Relaxed structures from a DFT study of an adatom of Ti on free-standing monolayer 2H-WS2

They can include metastable forms and reference structures, such as a clean host or a free molecule. Learned potentials proposed many of the starting structures, and made any amorphous part.

A slab (S72TiW36), relaxed in r2SCAN+rVV10:
109
Lattice="19.0199 0 0 -9.5099 16.4717 0 0 0 19" pbc="T T F"
S -7.889 15.53 6.941
S 4.72 15.53 6.941
S 7.926 15.564 6.943
S 0.004 1.847 6.961
S 3.175 1.835 6.981
S 6.343 1.832 6.988
S 9.507 1.832 6.987
S 12.675 1.835 6.981
S 15.846 1.847 6.961
S -1.585 4.572 6.985
S 1.594 4.569 6.991
S 4.759 4.581 6.99
S 7.925 4.582 6.991
S 11.091 4.581 6.99
S 14.257 4.569 6.99
S -3.172 7.314 6.991
S 0.003 7.314 6.991
S 3.176 7.324 6.992
S 6.343 7.33 6.993
S 9.508 7.33 6.993
S 12.675 7.324 6.992
S -4.757 10.062 6.989
S -1.585 10.058 6.988
S 1.587 10.061 6.989
S 4.765 10.078 6.991
S 7.925 10.081 6.994
S 11.086 10.078 6.991
S -6.341 12.805 6.983
S -3.168 12.805 6.984
S -0.001 12.805 6.984
S 3.171 12.805 6.982
S 6.388 12.847 7.008
S 9.462 12.847 7.008
S -4.744 15.553 6.981
S -1.585 15.554 6.986
S 1.575 15.553 6.981
W 1.598 2.735 8.547
W 4.759 2.746 8.55
W 11.091 2.746 8.549
W 14.253 2.735 8.547
W 17.435 2.732 8.526
W -3.17 10.977 8.549
W 0 10.976 8.549
W -7.928 13.735 8.54
W -4.754 13.723 8.544
W -1.585 13.722 8.547
W 1.584 13.723 8.544
W 4.759 13.735 8.54
W -9.484 16.445 8.467
W 6.314 16.444 8.466
W -6.338 16.467 8.534
W -3.168 16.47 8.549
W -0.001 16.47 8.548
W 3.169 16.467 8.534
W 7.925 2.749 8.551
W 0.002 5.48 8.552
W 3.174 5.492 8.555
W 6.342 5.497 8.555
W 9.509 5.497 8.554
W 12.676 5.492 8.554
W 15.848 5.48 8.552
W -1.585 8.228 8.552
W 1.587 8.233 8.553
W 4.759 8.245 8.554
W 7.925 8.248 8.556
W 11.092 8.245 8.554
W 14.263 8.233 8.553
W -6.342 10.982 8.551
W 3.172 10.982 8.55
W 6.347 11 8.554
W 9.504 10.999 8.554
W 7.925 13.832 8.594
S -0.002 1.802 10.116
S 3.181 1.818 10.107
S 6.342 1.829 10.112
S 9.508 1.829 10.112
S 12.669 1.819 10.107
S 15.853 1.802 10.116
S -1.585 4.556 10.105
S 1.59 4.568 10.112
S 4.759 4.576 10.116
S 7.925 4.579 10.116
S 11.092 4.576 10.116
S 14.26 4.568 10.111
S -3.171 7.313 10.114
S 0.001 7.313 10.114
S 3.174 7.325 10.116
S 6.342 7.329 10.118
S 9.509 7.329 10.118
S 12.676 7.324 10.116
S -4.756 10.065 10.113
S -1.585 10.061 10.112
S 1.586 10.066 10.113
S 4.76 10.081 10.116
S 7.925 10.084 10.12
S 11.09 10.08 10.116
S -6.344 12.815 10.107
S -3.171 12.809 10.11
S 0.002 12.809 10.109
S 3.175 12.816 10.106
S 6.344 12.849 10.111
S 9.506 12.849 10.111
S -7.952 15.552 10.089
S -4.761 15.554 10.106
S -1.585 15.553 10.111
S 1.591 15.554 10.106
S 4.783 15.552 10.089
Ti 7.925 16.433 10.659
S 7.928 14.867 12.059

A slab (S72TiW36), relaxed in HSE06:
109
Lattice="18.9535 0 0 -9.4768 16.4142 0 0 0 19" pbc="T T F"
S -7.863 15.476 6.942
S 4.705 15.476 6.942
S 0.005 1.839 6.961
S 3.164 1.829 6.978
S 6.321 1.826 6.982
S 9.474 1.826 6.982
S 12.631 1.829 6.978
S 15.79 1.838 6.962
S -1.579 4.552 6.985
S 1.588 4.552 6.989
S 4.743 4.565 6.987
S 7.898 4.567 6.987
S 11.053 4.565 6.987
S 14.207 4.552 6.989
S -3.161 7.287 6.988
S 0.003 7.287 6.988
S 3.165 7.298 6.99
S 6.321 7.305 6.991
S 9.474 7.305 6.991
S 12.63 7.298 6.99
S -4.741 10.025 6.986
S -1.579 10.022 6.984
S 1.583 10.025 6.986
S 4.749 10.043 6.99
S 7.898 10.046 6.994
S 11.046 10.043 6.99
S -6.319 12.76 6.98
S -3.157 12.759 6.979
S -0.001 12.759 6.979
S 3.161 12.76 6.98
S 6.37 12.803 7.011
S 9.426 12.803 7.011
S -4.728 15.498 6.976
S -1.579 15.499 6.98
S 1.57 15.498 6.976
S 7.898 15.507 6.951
W 1.593 2.725 8.541
W 4.743 2.736 8.541
W 7.898 2.739 8.542
W 11.052 2.736 8.541
W 14.203 2.725 8.541
W 17.375 2.72 8.522
W 0.002 5.46 8.545
W 3.163 5.472 8.547
W 6.32 5.477 8.547
W 9.476 5.477 8.547
W 12.632 5.472 8.547
W 15.793 5.46 8.545
W -1.579 8.199 8.544
W 1.582 8.203 8.546
W 4.742 8.216 8.548
W 11.053 8.216 8.548
W 14.214 8.203 8.546
W -6.319 10.944 8.543
W -3.158 10.938 8.54
W 0 10.938 8.54
W 3.161 10.944 8.543
W -7.899 13.687 8.534
W -4.736 13.675 8.535
W -1.579 13.674 8.537
W 1.578 13.675 8.535
W 4.74 13.687 8.535
W -9.448 16.389 8.467
W -6.314 16.41 8.527
W -3.156 16.412 8.538
W -0.002 16.412 8.538
W 3.156 16.41 8.527
W 6.29 16.388 8.468
W 7.898 8.219 8.551
W 6.325 10.961 8.551
W 9.47 10.961 8.551
W 7.898 13.779 8.594
S 0 1.796 10.107
S 3.173 1.812 10.095
S 6.321 1.821 10.098
S 9.474 1.821 10.098
S 12.623 1.812 10.095
S 15.796 1.796 10.107
S -1.579 4.539 10.094
S 1.585 4.552 10.101
S 4.743 4.559 10.104
S 7.898 4.562 10.104
S 11.053 4.559 10.104
S 14.21 4.552 10.101
S -3.159 7.287 10.102
S 0.001 7.287 10.102
S 3.163 7.298 10.105
S 6.319 7.303 10.107
S 9.476 7.303 10.107
S 12.633 7.298 10.105
S -4.738 10.03 10.101
S -1.579 10.026 10.099
S 1.58 10.03 10.101
S 4.742 10.044 10.106
S 7.898 10.047 10.112
S 11.053 10.045 10.106
S -6.319 12.77 10.094
S -3.159 12.764 10.095
S 0.001 12.764 10.095
S 3.161 12.77 10.095
S 6.317 12.803 10.103
S 9.478 12.803 10.103
S -7.916 15.498 10.08
S -4.741 15.499 10.092
S -1.579 15.498 10.096
S 1.583 15.499 10.092
S 4.758 15.498 10.08
Ti 7.898 16.373 10.668
S 7.899 14.817 12.058

A slab (S72TiW36, charge +2, net moment 2 μB), relaxed in rev-vdW-DF2:
109
Lattice="19.0394 0 0 -9.5197 16.4886 0 0 0 19" pbc="T T F"
S 0 1.838 7.205
S 3.177 1.834 7.183
S 6.346 1.835 7.169
S 9.52 1.835 7.161
S 12.694 1.836 7.17
S 15.863 1.835 7.182
S -1.591 4.575 7.181
S 1.59 4.575 7.181
S 4.761 4.578 7.17
S 7.933 4.58 7.16
S 11.105 4.581 7.16
S 14.277 4.579 7.17
S -3.176 7.327 7.164
S 0 7.322 7.168
S 3.175 7.326 7.164
S 6.348 7.326 7.161
S 9.519 7.326 7.16
S 12.69 7.327 7.161
S -4.763 10.076 7.164
S -1.588 10.076 7.161
S 1.588 10.076 7.161
S 4.762 10.076 7.164
S 7.935 10.074 7.169
S 11.103 10.075 7.17
S -6.352 12.823 7.181
S -3.179 12.828 7.168
S 0 12.827 7.161
S 3.179 12.829 7.167
S 6.352 12.823 7.18
S 9.52 12.819 7.182
S -7.928 15.569 7.205
S -4.762 15.578 7.181
S -1.587 15.576 7.164
S 1.588 15.576 7.164
S 4.763 15.579 7.181
S 7.929 15.57 7.205
W 6.355 0.004 8.748
W 9.521 0.004 8.739
W 12.686 0.005 8.748
W 7.937 2.752 8.74
W 11.103 2.752 8.74
W 3.18 5.501 8.748
W 6.351 5.497 8.74
W 9.519 5.495 8.737
W 12.687 5.498 8.74
W 15.858 5.501 8.748
W -1.589 8.244 8.739
W 1.588 8.244 8.739
W 4.762 8.242 8.739
W 7.934 8.238 8.74
W 11.104 8.239 8.74
W 14.276 8.243 8.739
W -3.175 10.991 8.739
W 0 10.993 8.736
W 3.174 10.992 8.739
W 6.346 10.983 8.748
W 12.693 10.983 8.748
W -1.586 13.742 8.739
W 1.586 13.743 8.739
W 0 0 8.763
W 3.191 0.016 8.771
W 15.85 0.017 8.771
W 1.61 2.755 8.771
W 4.769 2.753 8.756
W 14.271 2.754 8.756
W 17.43 2.755 8.772
W 0 5.496 8.753
W 9.519 10.981 8.756
W -4.76 13.741 8.753
W 4.761 13.742 8.753
W 7.938 13.716 8.77
W 11.101 13.716 8.77
S 3.199 1.846 10.347
S 6.363 1.836 10.325
S 9.52 1.834 10.317
S 12.678 1.837 10.325
S 15.842 1.847 10.347
S 0.001 1.871 10.336
S -1.599 4.604 10.332
S 1.597 4.604 10.332
S 4.771 4.591 10.325
S 7.937 4.582 10.317
S 11.102 4.583 10.317
S 14.267 4.593 10.325
S -3.177 7.337 10.318
S 0 7.336 10.319
S 3.176 7.336 10.318
S 6.347 7.327 10.317
S 9.519 7.322 10.317
S 12.69 7.327 10.317
S -4.755 10.07 10.318
S -1.585 10.077 10.314
S 1.585 10.078 10.313
S 4.754 10.07 10.318
S 7.928 10.059 10.324
S 11.11 10.06 10.324
S -6.331 12.802 10.332
S -3.166 12.821 10.319
S 0 12.823 10.314
S 3.167 12.821 10.319
S 6.332 12.802 10.332
S 9.52 12.795 10.347
S -7.899 15.552 10.335
S -4.733 15.57 10.332
S -1.578 15.572 10.318
S 1.579 15.572 10.319
S 4.735 15.571 10.332
S 7.899 15.552 10.335
Ti 19.037 -0.001 11.84

A slab (S162TiW81, charge +2, net moment 2 μB), relaxed in r2SCAN+rVV10:
244
Lattice="28.5298 0 0 -14.2649 24.7075 0 0 0 19" pbc="T T F"
S 0 1.837 7.233
S 3.174 1.832 7.21
S 6.34 1.834 7.191
S 9.509 1.832 7.171
S 12.68 1.832 7.16
S 15.85 1.832 7.16
S 19.021 1.834 7.17
S 22.191 1.834 7.191
S 25.356 1.833 7.21
S -1.59 4.571 7.205
S 1.589 4.571 7.205
S 4.757 4.573 7.191
S 7.926 4.576 7.173
S 11.095 4.577 7.162
S 14.265 4.577 7.157
S 17.434 4.577 7.162
S 20.604 4.576 7.173
S 23.772 4.574 7.191
S -3.173 7.317 7.179
S 0 7.312 7.185
S 3.172 7.317 7.179
S 6.342 7.319 7.171
S 9.511 7.321 7.162
S 12.68 7.321 7.157
S 15.849 7.321 7.157
S 19.019 7.321 7.162
S 22.187 7.318 7.17
S -4.757 10.063 7.164
S -1.586 10.06 7.166
S 1.585 10.06 7.168
S 4.757 10.063 7.164
S 7.927 10.065 7.16
S 11.096 10.065 7.157
S 14.265 10.066 7.157
S 17.434 10.065 7.157
S 20.603 10.065 7.16
S -6.342 12.81 7.159
S -3.171 12.808 7.159
S 0 12.807 7.158
S 3.171 12.808 7.159
S 6.342 12.81 7.159
S 9.512 12.81 7.16
S 12.681 12.81 7.162
S 15.849 12.81 7.162
S 19.018 12.81 7.16
S -7.928 15.557 7.164
S -4.758 15.557 7.159
S -1.586 15.556 7.155
S 1.586 15.556 7.155
S 4.758 15.557 7.159
S 7.928 15.557 7.164
S 11.098 15.555 7.17
S 14.264 15.555 7.173
S 17.433 15.556 7.171
S -9.515 18.302 7.179
S -6.345 18.305 7.168
S -3.173 18.304 7.158
S 0 18.303 7.155
S 3.173 18.304 7.158
S 6.346 18.305 7.166
S 9.514 18.302 7.179
S 12.682 18.299 7.191
S 15.846 18.3 7.191
S -11.101 21.045 7.204
S -1.587 21.05 7.159
S 1.587 21.05 7.159
S 11.101 21.045 7.204
S 14.265 21.041 7.209
S -7.933 21.052 7.185
S -4.76 21.05 7.168
S 4.76 21.051 7.166
S 7.933 21.053 7.185
S -12.675 23.789 7.233
S -9.511 23.799 7.205
S -6.342 23.797 7.179
S -3.172 23.795 7.164
S 0 23.795 7.159
S 3.172 23.795 7.164
S 6.343 23.797 7.179
S 9.513 23.8 7.205
S 12.675 23.789 7.233
W 9.515 0.003 8.735
W 12.681 0.002 8.724
W 15.848 0.002 8.724
W 19.015 0.004 8.734
W 11.099 2.749 8.727
W 14.265 2.748 8.722
W 17.431 2.749 8.727
W 7.934 2.75 8.742
W 20.597 2.751 8.742
W 6.348 5.495 8.742
W 9.515 5.494 8.729
W 12.682 5.493 8.722
W 15.848 5.493 8.722
W 19.014 5.494 8.728
W 22.181 5.496 8.742
W -1.588 8.237 8.74
W 1.587 8.237 8.74
W 4.76 8.239 8.735
W 7.93 8.238 8.727
W 11.098 8.236 8.722
W 14.265 8.236 8.72
W 17.432 8.236 8.722
W 20.6 8.238 8.727
W 23.768 8.239 8.734
W -3.172 10.981 8.726
W 0 10.981 8.727
W 3.172 10.981 8.726
W 6.343 10.981 8.724
W 9.512 10.98 8.722
W 12.681 10.978 8.722
W 15.849 10.978 8.722
W 19.018 10.98 8.722
W 22.187 10.981 8.724
W -7.926 13.724 8.724
W -4.756 13.726 8.721
W -1.586 13.726 8.719
W 1.586 13.726 8.719
W 4.756 13.726 8.721
W 7.926 13.724 8.724
W 11.096 13.721 8.727
W 14.265 13.72 8.729
W 17.434 13.721 8.727
W -6.341 16.47 8.726
W -3.171 16.471 8.719
W 0 16.472 8.717
W 3.171 16.471 8.719
W 6.341 16.47 8.726
W 9.51 16.465 8.734
W 12.679 16.461 8.742
W 15.849 16.461 8.742
W 19.02 16.466 8.735
W -7.925 19.214 8.74
W -4.755 19.217 8.727
W -1.585 19.218 8.719
W 1.585 19.218 8.719
W 4.755 19.217 8.726
W 7.925 19.215 8.74
W -6.337 21.964 8.74
W -3.169 21.964 8.726
W 0 21.964 8.721
W 3.169 21.964 8.726
W 6.338 21.964 8.74
W 0 0 8.778
W 3.192 0.014 8.783
W 6.352 0.004 8.755
W 22.18 0.005 8.756
W 25.34 0.015 8.783
W 1.609 2.756 8.783
W 4.767 2.751 8.766
W 23.764 2.753 8.766
W 26.922 2.756 8.784
W 0 5.493 8.762
W 3.179 5.498 8.756
W 25.35 5.499 8.756
W 11.092 19.205 8.755
W 14.264 19.202 8.766
W 17.436 19.205 8.755
W 12.682 21.935 8.782
W 15.848 21.935 8.782
W -9.508 21.961 8.762
W 9.509 21.962 8.762
S 3.198 1.845 10.345
S 6.364 1.836 10.317
S 9.524 1.833 10.297
S 12.684 1.832 10.287
S 15.845 1.832 10.287
S 19.006 1.834 10.298
S 22.167 1.838 10.317
S 25.333 1.846 10.345
S 0.001 1.875 10.333
S -1.599 4.605 10.329
S 1.598 4.605 10.329
S 4.772 4.593 10.317
S 7.939 4.583 10.301
S 11.102 4.579 10.289
S 14.265 4.578 10.285
S 17.427 4.579 10.289
S 20.59 4.584 10.301
S 23.757 4.594 10.317
S -3.179 7.338 10.306
S 0 7.336 10.309
S 3.178 7.338 10.306
S 6.35 7.331 10.297
S 9.517 7.325 10.289
S 12.682 7.322 10.284
S 15.847 7.322 10.284
S 19.013 7.325 10.289
S 22.179 7.331 10.298
S -4.759 10.073 10.291
S -1.586 10.075 10.293
S 1.587 10.074 10.294
S 4.759 10.073 10.291
S 7.929 10.069 10.287
S 11.097 10.065 10.285
S 14.265 10.063 10.284
S 17.433 10.065 10.285
S 20.601 10.069 10.287
S -6.34 12.811 10.286
S -3.17 12.814 10.284
S 0 12.815 10.284
S 3.17 12.814 10.284
S 6.34 12.811 10.286
S 9.509 12.806 10.287
S 12.679 12.803 10.289
S 15.85 12.803 10.289
S 19.02 12.806 10.287
S -7.921 15.549 10.291
S 7.921 15.549 10.291
S 11.091 15.543 10.298
S 14.264 15.54 10.301
S 17.439 15.543 10.297
S -4.753 15.555 10.284
S -1.584 15.557 10.281
S 1.584 15.557 10.281
S 4.753 15.555 10.284
S -9.5 18.287 10.306
S -6.334 18.296 10.294
S -3.167 18.3 10.284
S 0 18.301 10.281
S 3.167 18.3 10.284
S 6.333 18.297 10.293
S 9.499 18.287 10.306
S 12.673 18.277 10.317
S 15.855 18.277 10.317
S -11.076 21.021 10.328
S -7.912 21.04 10.309
S -4.747 21.045 10.294
S -1.582 21.046 10.284
S 1.582 21.046 10.284
S 4.747 21.044 10.293
S 7.912 21.041 10.309
S 11.076 21.021 10.328
S 14.265 21.015 10.344
S -12.641 23.769 10.332
S -9.477 23.789 10.329
S -6.321 23.792 10.306
S -3.162 23.792 10.291
S 0 23.792 10.286
S 3.162 23.792 10.291
S 6.322 23.792 10.306
S 9.479 23.79 10.328
S 12.641 23.769 10.332
Ti -0.001 0 11.845

A slab (S72TiW36, charge +1, net moment 3 μB), relaxed in rev-vdW-DF2:
109
Lattice="19.0394 0 0 -9.5197 16.4886 0 0 0 19" pbc="T T F"
S 9.52 1.834 7.143
S 7.933 4.58 7.143
S 11.106 4.58 7.142
S -3.175 7.326 7.145
S 3.173 7.325 7.146
S 6.347 7.326 7.144
S 9.519 7.327 7.143
S 12.69 7.327 7.143
S -4.764 10.077 7.145
S -1.589 10.076 7.142
S 1.588 10.075 7.143
S 4.762 10.076 7.145
S -3.181 12.829 7.15
S 0 12.826 7.142
S 3.18 12.828 7.149
S -1.589 15.575 7.145
S 1.589 15.575 7.144
S 0.001 1.812 7.208
S 3.175 1.833 7.166
S 6.344 1.834 7.152
S 12.696 1.834 7.151
S 15.866 1.833 7.164
S -1.587 4.571 7.164
S 1.586 4.57 7.165
S 4.76 4.576 7.153
S 14.279 4.577 7.151
S -0.001 7.32 7.15
S 7.935 10.076 7.152
S 11.102 10.077 7.152
S -6.355 12.829 7.164
S 6.354 12.828 7.164
S 9.519 12.821 7.165
S -7.951 15.582 7.208
S -4.768 15.578 7.164
S 4.769 15.577 7.163
S 7.951 15.581 7.207
W 6.352 0.003 8.728
W 9.52 0.002 8.719
W 12.688 0.003 8.727
W 4.766 2.751 8.738
W 7.936 2.75 8.722
W 11.104 2.75 8.721
W 14.275 2.752 8.736
W -0.001 5.494 8.737
W 3.178 5.499 8.729
W 6.35 5.496 8.722
W 9.519 5.495 8.719
W 12.689 5.497 8.721
W 15.86 5.5 8.728
W -1.588 8.245 8.72
W 1.587 8.244 8.721
W 4.761 8.242 8.72
W 7.933 8.239 8.722
W 11.104 8.24 8.722
W 14.277 8.243 8.719
W -3.175 10.992 8.72
W 0 10.993 8.717
W 3.173 10.992 8.72
W 6.345 10.985 8.728
W 9.518 10.984 8.737
W 12.692 10.986 8.728
W -4.762 13.741 8.736
W -1.586 13.742 8.72
W 1.586 13.742 8.72
W 4.761 13.741 8.735
W -0.001 -0.001 8.8
W 3.186 0.019 8.754
W 15.854 0.019 8.753
W 1.61 2.748 8.754
W 17.431 2.749 8.754
W 7.943 13.719 8.753
W 11.096 13.719 8.754
S 3.194 1.843 10.334
S 6.36 1.835 10.305
S 9.521 1.833 10.297
S 12.681 1.835 10.304
S 15.846 1.844 10.333
S -1.599 4.601 10.314
S 1.597 4.6 10.314
S 4.768 4.589 10.306
S 7.937 4.581 10.297
S 11.103 4.581 10.297
S 14.27 4.59 10.304
S -3.177 7.335 10.298
S -0.001 7.336 10.3
S 3.175 7.334 10.299
S 6.346 7.327 10.297
S 9.519 7.323 10.297
S 12.691 7.327 10.297
S -4.756 10.071 10.298
S -1.586 10.078 10.294
S 1.585 10.077 10.294
S 4.755 10.071 10.298
S 7.928 10.063 10.305
S 11.109 10.063 10.305
S -6.335 12.804 10.314
S -3.167 12.821 10.299
S 0 12.823 10.294
S 3.167 12.821 10.299
S 6.334 12.804 10.313
S 9.519 12.8 10.333
S -4.736 15.572 10.314
S -1.579 15.572 10.298
S 1.58 15.572 10.298
S 4.737 15.572 10.313
S -0.001 1.896 10.359
S -7.876 15.538 10.359
S 7.879 15.541 10.353
Ti 9.517 16.486 11.858

A slab (S162TiW81, charge +1, net moment 3 μB), relaxed in r2SCAN+rVV10:
244
Lattice="28.5298 0 0 -14.2649 24.7075 0 0 0 19" pbc="T T F"
S 9.509 1.832 7.134
S 12.679 1.831 7.127
S 15.85 1.831 7.127
S 19.021 1.832 7.134
S 7.925 4.575 7.137
S 11.095 4.576 7.128
S 14.265 4.576 7.125
S 17.435 4.576 7.128
S 20.605 4.575 7.136
S -3.171 7.317 7.141
S 0 7.311 7.147
S 3.17 7.316 7.141
S 6.341 7.319 7.134
S 9.51 7.32 7.128
S 12.68 7.321 7.124
S 15.85 7.321 7.124
S 19.019 7.32 7.128
S 22.189 7.319 7.135
S -4.756 10.064 7.129
S -1.585 10.061 7.133
S 1.585 10.061 7.132
S 4.755 10.064 7.13
S 7.926 10.065 7.127
S 11.095 10.066 7.125
S 14.265 10.066 7.124
S 17.434 10.066 7.125
S 20.604 10.065 7.127
S -6.341 12.811 7.126
S -3.171 12.809 7.126
S 0 12.808 7.126
S 3.171 12.809 7.126
S 6.341 12.811 7.126
S 9.511 12.811 7.127
S 12.68 12.811 7.128
S 15.849 12.811 7.128
S 19.019 12.811 7.127
S -7.927 15.557 7.129
S -4.757 15.557 7.126
S -1.586 15.556 7.124
S 1.586 15.556 7.124
S 4.757 15.557 7.126
S 7.927 15.557 7.13
S 11.096 15.556 7.135
S 14.264 15.556 7.137
S 17.432 15.557 7.134
S -9.514 18.304 7.141
S -6.345 18.304 7.132
S -3.173 18.303 7.126
S 0 18.303 7.124
S 3.172 18.303 7.126
S 6.344 18.304 7.133
S 9.513 18.303 7.142
S -4.76 21.05 7.132
S -1.587 21.049 7.126
S 1.586 21.049 7.126
S 4.759 21.05 7.132
S -7.933 21.052 7.146
S 7.933 21.052 7.147
S -6.343 23.795 7.141
S -3.172 23.794 7.13
S 0 23.794 7.126
S 3.172 23.794 7.13
S 6.344 23.795 7.141
S 0.001 1.813 7.205
S 3.173 1.831 7.167
S 6.338 1.833 7.15
S 22.193 1.833 7.15
S 25.358 1.831 7.166
S -1.586 4.567 7.163
S 1.586 4.567 7.164
S 4.756 4.572 7.151
S 23.774 4.573 7.15
S 12.682 18.301 7.151
S 15.846 18.302 7.151
S 11.102 21.05 7.164
S 14.264 21.043 7.167
S -11.103 21.05 7.163
S -12.695 23.8 7.205
S -9.516 23.798 7.163
S 9.517 23.797 7.163
S 12.695 23.8 7.205
W 3.184 0.017 8.739
W 6.348 0.003 8.713
W 9.513 0.002 8.697
W 12.681 0.001 8.69
W 15.849 0.001 8.69
W 19.017 0.002 8.697
W 22.183 0.003 8.714
W 25.346 0.017 8.74
W 1.607 2.748 8.74
W 4.764 2.75 8.724
W 7.931 2.748 8.703
W 11.098 2.747 8.692
W 14.265 2.747 8.689
W 17.432 2.747 8.692
W 20.6 2.749 8.703
W 26.924 2.749 8.74
W 23.768 2.75 8.723
W 0 5.49 8.722
W 3.176 5.495 8.714
W 6.346 5.493 8.704
W 9.513 5.493 8.694
W 12.681 5.492 8.688
W 15.849 5.492 8.688
W 19.016 5.493 8.694
W 22.184 5.494 8.703
W 25.354 5.496 8.713
W -4.758 8.238 8.697
W -1.587 8.237 8.702
W 1.586 8.236 8.702
W 4.758 8.238 8.697
W 7.928 8.237 8.692
W 11.096 8.236 8.688
W 14.265 8.236 8.687
W 17.433 8.236 8.688
W 20.602 8.237 8.692
W -6.342 10.981 8.69
W -3.171 10.981 8.691
W 0 10.981 8.692
W 3.171 10.981 8.691
W 6.341 10.981 8.69
W 9.511 10.98 8.689
W 12.68 10.979 8.688
W 15.849 10.979 8.688
W 19.019 10.98 8.689
W -7.926 13.725 8.69
W -4.756 13.726 8.688
W -1.585 13.726 8.687
W 1.585 13.726 8.687
W 4.755 13.726 8.688
W 7.925 13.725 8.69
W 11.095 13.723 8.692
W 14.265 13.722 8.693
W 17.435 13.723 8.692
W -9.51 16.468 8.697
W -6.34 16.471 8.691
W -3.17 16.472 8.687
W 0 16.472 8.686
W 3.17 16.472 8.687
W 6.34 16.471 8.692
W 9.509 16.468 8.698
W 12.679 16.464 8.704
W 15.849 16.465 8.703
W -7.926 19.216 8.702
W -4.755 19.217 8.692
W -1.585 19.217 8.687
W 1.585 19.217 8.687
W 4.755 19.217 8.692
W 7.925 19.215 8.702
W 11.093 19.208 8.714
W 14.264 19.206 8.724
W 17.435 19.209 8.714
W 12.687 21.941 8.74
W 15.842 21.941 8.739
W -9.511 21.963 8.721
W -6.339 21.963 8.702
W -3.17 21.963 8.691
W 0 21.963 8.688
W 3.169 21.963 8.692
W 6.339 21.963 8.702
W 9.51 21.962 8.722
W 0 -0.001 8.782
S -1.585 15.557 10.249
S 1.584 15.557 10.249
S 0 18.301 10.249
S 3.192 1.842 10.305
S 6.358 1.835 10.276
S 9.52 1.832 10.26
S 12.683 1.831 10.253
S 15.847 1.831 10.253
S 19.01 1.832 10.26
S 22.173 1.835 10.276
S 25.339 1.842 10.305
S 0 1.891 10.323
S -1.597 4.598 10.286
S 1.596 4.597 10.287
S 4.768 4.588 10.277
S 7.935 4.581 10.263
S 11.1 4.578 10.254
S 14.265 4.577 10.251
S 17.43 4.578 10.254
S 20.595 4.581 10.263
S 23.762 4.589 10.276
S -3.176 7.333 10.267
S -0.001 7.332 10.27
S 3.175 7.332 10.267
S 6.346 7.328 10.26
S 9.514 7.324 10.254
S 12.681 7.322 10.251
S 15.848 7.322 10.251
S 19.015 7.324 10.254
S 22.184 7.328 10.26
S -4.758 10.071 10.255
S -1.586 10.072 10.258
S 1.586 10.072 10.258
S 4.757 10.071 10.255
S 7.927 10.068 10.253
S 11.096 10.065 10.251
S 14.265 10.064 10.251
S 17.434 10.065 10.251
S 20.603 10.068 10.253
S -6.34 12.811 10.252
S -3.17 12.813 10.251
S 0 12.814 10.251
S 3.17 12.813 10.251
S 6.34 12.811 10.252
S 9.509 12.808 10.253
S 12.679 12.806 10.254
S 15.85 12.806 10.254
S 19.021 12.808 10.253
S 11.091 15.547 10.261
S 14.265 15.544 10.263
S 17.438 15.547 10.26
S -7.922 15.552 10.255
S -4.753 15.555 10.251
S 4.753 15.555 10.251
S 7.922 15.552 10.256
S -9.503 18.291 10.267
S -6.335 18.298 10.257
S -3.168 18.3 10.251
S 3.167 18.3 10.251
S 6.335 18.298 10.258
S 9.502 18.29 10.267
S 12.675 18.283 10.277
S 15.854 18.284 10.277
S -11.082 21.026 10.286
S -7.916 21.042 10.27
S -4.749 21.045 10.258
S -1.583 21.046 10.251
S 1.583 21.046 10.251
S 4.749 21.045 10.258
S 7.915 21.042 10.27
S 11.081 21.025 10.287
S 14.265 21.022 10.305
S -12.625 23.76 10.324
S -9.484 23.792 10.286
S -6.327 23.792 10.267
S -3.164 23.792 10.255
S 0 23.792 10.252
S 3.164 23.792 10.256
S 6.327 23.792 10.267
S 9.486 23.792 10.287
S 12.627 23.762 10.322
Ti 0 -0.001 11.876
